Relaxed point defects in Sc3Ru2Si3 (Cmcm)

Each is one defect in a periodic cell, named by the atoms that it adds and removes. Nearby atoms may have rearranged, and its site needn't be the most stable one. Unless it was free, the lattice is the bulk crystal's, which may come from another functional.

One Sc vacancy (Ru20Sc29Si30), relaxed in r2SCAN:
79
Lattice="0 -10.1529 0 -10.1223 5.0764 0 0 0 -13.0876" pbc="T T T"
Si 0 -9.036 -12.581
Si -6.1 -3.897 -12.552
Si -1.984 -3.916 -12.569
Si -8.139 1.16 -12.569
Si -4.022 1.18 -12.552
Ru -1.99 -7.957 -11.996
Ru -8.132 -2.88 -11.996
Ru -4.039 -2.917 -12.011
Ru 0 -2.818 -12.025
Ru -6.083 2.159 -12.011
Sc -8.097 -5.852 -11.591
Sc -4.077 -5.862 -11.58
Sc -6.045 -0.785 -11.58
Sc -2.025 -0.775 -11.591
Sc 0 -8.635 -9.853
Si -6.094 -6.769 -9.812
Si -2.091 -6.807 -9.813
Sc -6.02 -3.617 -9.801
Sc -2.016 -3.621 -9.836
Si -8.031 -1.731 -9.813
Si -4.028 -1.693 -9.812
Si 0 -1.704 -9.816
Sc -8.107 1.456 -9.836
Sc -4.102 1.46 -9.801
Sc -8.105 -5.857 -8.046
Sc -4.051 -5.864 -8.046
Sc 0 -5.873 -8.044
Sc -6.072 -0.788 -8.046
Sc -2.018 -0.781 -8.046
Ru -2.03 -7.988 -7.625
Ru -8.092 -2.911 -7.625
Ru -4.047 -2.916 -7.624
Ru 0 -2.931 -7.64
Ru -6.076 2.161 -7.624
Si 0 -9.02 -7.087
Si -2.025 -3.951 -7.075
Si -6.071 -3.945 -7.059
Si -8.098 1.125 -7.075
Si -4.052 1.131 -7.059
Si -6.079 -6.215 -6.019
Si -2.027 -6.218 -6.01
Si -8.095 -1.142 -6.01
Si -4.044 -1.138 -6.019
Si 0 -1.139 -6.031
Ru -4.056 -7.243 -5.461
Ru 0 -7.249 -5.471
Ru -6.067 -2.167 -5.461
Ru -2.019 -2.17 -5.468
Ru -8.103 2.906 -5.468
Sc -8.098 -4.287 -5.046
Sc -4.044 -4.297 -5.042
Sc 0 -4.304 -5.046
Sc -6.079 0.78 -5.042
Sc -2.024 0.79 -5.046
Si 0 -8.445 -3.276
Sc -6.069 -6.554 -3.268
Sc -2.033 -6.547 -3.255
Si -6.075 -3.383 -3.269
Si -2.021 -3.39 -3.27
Sc -8.089 -1.471 -3.255
Sc -4.053 -1.477 -3.268
Sc 0 -1.488 -3.281
Si -8.101 1.686 -3.27
Si -4.047 1.693 -3.269
Sc -8.092 -4.309 -1.513
Sc -4.045 -4.278 -1.488
Sc 0 -4.305 -1.456
Sc -6.077 0.799 -1.488
Sc -2.03 0.767 -1.513
Ru 0 -7.265 -1.073
Ru -4.038 -7.214 -1.085
Ru -6.084 -2.138 -1.085
Ru -2.034 -2.137 -1.1
Ru -8.089 2.939 -1.1
Si -6.07 -6.197 -0.519
Si -1.987 -6.187 -0.496
Si -8.135 -1.111 -0.496
Si -4.052 -1.121 -0.519
Si 0 -1.112 -0.547

One Ru vacancy (Ru19Sc30Si30), relaxed in r2SCAN:
79
Lattice="0 -10.1529 0 -10.1223 5.0764 0 0 0 -13.0876" pbc="T T T"
Si 0 -9.005 -12.571
Si -6.074 -3.945 -12.568
Si -2.023 -3.942 -12.559
Si -8.099 1.135 -12.559
Si -4.048 1.132 -12.568
Ru -2.027 -7.987 -12.012
Ru -8.095 -2.911 -12.012
Ru -4.049 -2.917 -12.001
Ru 0 -2.911 -12.005
Ru -6.073 2.159 -12.001
Sc -8.094 -5.854 -11.591
Sc -4.049 -5.857 -11.589
Sc 0 -5.864 -11.592
Sc -6.074 -0.781 -11.589
Sc -2.028 -0.777 -11.591
Sc 0 -8.685 -9.805
Si -6.068 -6.762 -9.812
Si -2.023 -6.767 -9.821
Sc -6.068 -3.605 -9.821
Sc -2.025 -3.589 -9.816
Si -8.099 -1.691 -9.821
Si -4.055 -1.686 -9.812
Si 0 -1.677 -9.826
Sc -8.097 1.488 -9.816
Sc -4.055 1.471 -9.821
Sc -8.088 -5.872 -8.038
Sc -4.029 -5.869 -8.028
Sc 0 -5.887 -8.008
Sc -6.093 -0.792 -8.028
Sc -2.035 -0.796 -8.038
Ru -2.038 -8.013 -7.652
Ru -8.085 -2.936 -7.652
Ru -4.049 -2.906 -7.616
Ru 0 -2.831 -7.612
Ru -6.073 2.171 -7.616
Si -6.058 -3.965 -7.064
Si -2.003 -3.935 -7.072
Si -8.119 1.142 -7.072
Si -4.065 1.112 -7.064
Si 0 -8.878 -7.02
Si -6.05 -6.229 -5.998
Si -1.939 -6.24 -6.034
Si -8.183 -1.163 -6.034
Si -4.072 -1.153 -5.998
Si 0 -1.071 -5.977
Ru -3.984 -7.252 -5.471
Ru -6.138 -2.176 -5.471
Ru -2.024 -2.154 -5.456
Ru -8.098 2.922 -5.456
Sc -8.124 -4.289 -5.042
Sc -4.034 -4.301 -5.05
Sc 0 -4.269 -5.045
Sc -6.089 0.775 -5.05
Sc -1.998 0.787 -5.042
Sc -6.065 -6.562 -3.268
Si -6.059 -3.424 -3.281
Si -2.02 -3.39 -3.271
Sc -4.057 -1.485 -3.268
Sc 0 -1.468 -3.257
Si -8.102 1.687 -3.271
Si -4.063 1.652 -3.281
Si 0 -8.532 -3.211
Sc -2.09 -6.558 -3.239
Sc -8.032 -1.482 -3.239
Sc -8.092 -4.309 -1.502
Sc -4.051 -4.294 -1.494
Sc 0 -4.314 -1.506
Sc -6.072 0.782 -1.494
Sc -2.03 0.767 -1.502
Ru -4.042 -7.241 -1.09
Ru 0 -7.211 -1.084
Ru -6.081 -2.165 -1.09
Ru -2.025 -2.169 -1.079
Ru -8.097 2.908 -1.079
Si -6.072 -6.219 -0.521
Si -2.026 -6.202 -0.511
Si -8.096 -1.126 -0.511
Si -4.051 -1.143 -0.521
Si 0 -1.133 -0.522

One Si vacancy (Ru20Sc30Si29), relaxed in r2SCAN:
79
Lattice="0 -10.1529 0 -10.1223 5.0764 0 0 0 -13.0876" pbc="T T T"
Si 0 -9.05 -12.551
Si -6.073 -3.94 -12.564
Si -2.044 -3.946 -12.552
Si -8.079 1.13 -12.552
Si -4.05 1.136 -12.564
Ru -2.018 -8.011 -11.995
Ru 0 -2.953 -12.003
Ru -8.104 -2.934 -11.995
Ru -4.056 -2.91 -12.013
Ru -6.067 2.166 -12.013
Sc -8.064 -5.862 -11.641
Sc -4.056 -5.849 -11.58
Sc 0 -5.832 -11.576
Sc -6.066 -0.773 -11.58
Sc -2.058 -0.786 -11.641
Sc 0 -8.552 -9.816
Si -6.11 -6.772 -9.816
Si -2.042 -6.726 -9.816
Sc -6.08 -3.59 -9.816
Sc -1.902 -3.582 -9.816
Si -4.012 -1.695 -9.816
Si -8.08 -1.65 -9.816
Sc -8.221 1.495 -9.816
Sc -4.043 1.486 -9.816
Sc -4.056 -5.849 -8.051
Sc 0 -5.832 -8.055
Sc -6.066 -0.773 -8.051
Sc -8.064 -5.862 -7.991
Sc -2.058 -0.786 -7.991
Ru -2.018 -8.011 -7.636
Ru 0 -2.953 -7.628
Ru -8.104 -2.934 -7.636
Ru -4.056 -2.91 -7.619
Ru -6.067 2.166 -7.619
Si 0 -9.05 -7.08
Si -6.073 -3.94 -7.067
Si -2.044 -3.946 -7.08
Si -8.079 1.13 -7.08
Si -4.05 1.136 -7.067
Si -6.06 -6.212 -6.015
Si -2.018 -6.218 -6.034
Si -8.105 -1.142 -6.034
Si -4.062 -1.136 -6.015
Si 0 -1.146 -6.037
Ru 0 -7.25 -5.475
Ru -4.041 -7.238 -5.465
Ru -6.082 -2.161 -5.465
Ru -2.031 -2.163 -5.463
Ru -8.091 2.914 -5.463
Sc 0 -4.279 -5.082
Sc -8.099 -4.293 -5.043
Sc -4.043 -4.297 -5.042
Sc -6.08 0.78 -5.042
Sc -2.023 0.784 -5.043
Si 0 -8.476 -3.272
Sc -6.08 -6.564 -3.272
Sc -2.012 -6.555 -3.272
Si -6.075 -3.391 -3.272
Si -2.019 -3.403 -3.272
Sc -8.111 -1.478 -3.272
Sc -4.043 -1.488 -3.272
Sc 0 -1.479 -3.272
Si -8.103 1.674 -3.272
Si -4.048 1.686 -3.272
Sc -8.099 -4.293 -1.501
Sc -4.043 -4.297 -1.501
Sc 0 -4.279 -1.462
Sc -6.08 0.78 -1.501
Sc -2.023 0.784 -1.501
Ru 0 -7.25 -1.069
Ru -4.041 -7.238 -1.079
Ru -6.082 -2.161 -1.079
Ru -2.031 -2.163 -1.08
Ru -8.091 2.914 -1.08
Si -6.06 -6.212 -0.528
Si -2.018 -6.218 -0.51
Si -8.105 -1.142 -0.51
Si -4.062 -1.136 -0.528
Si 0 -1.146 -0.507
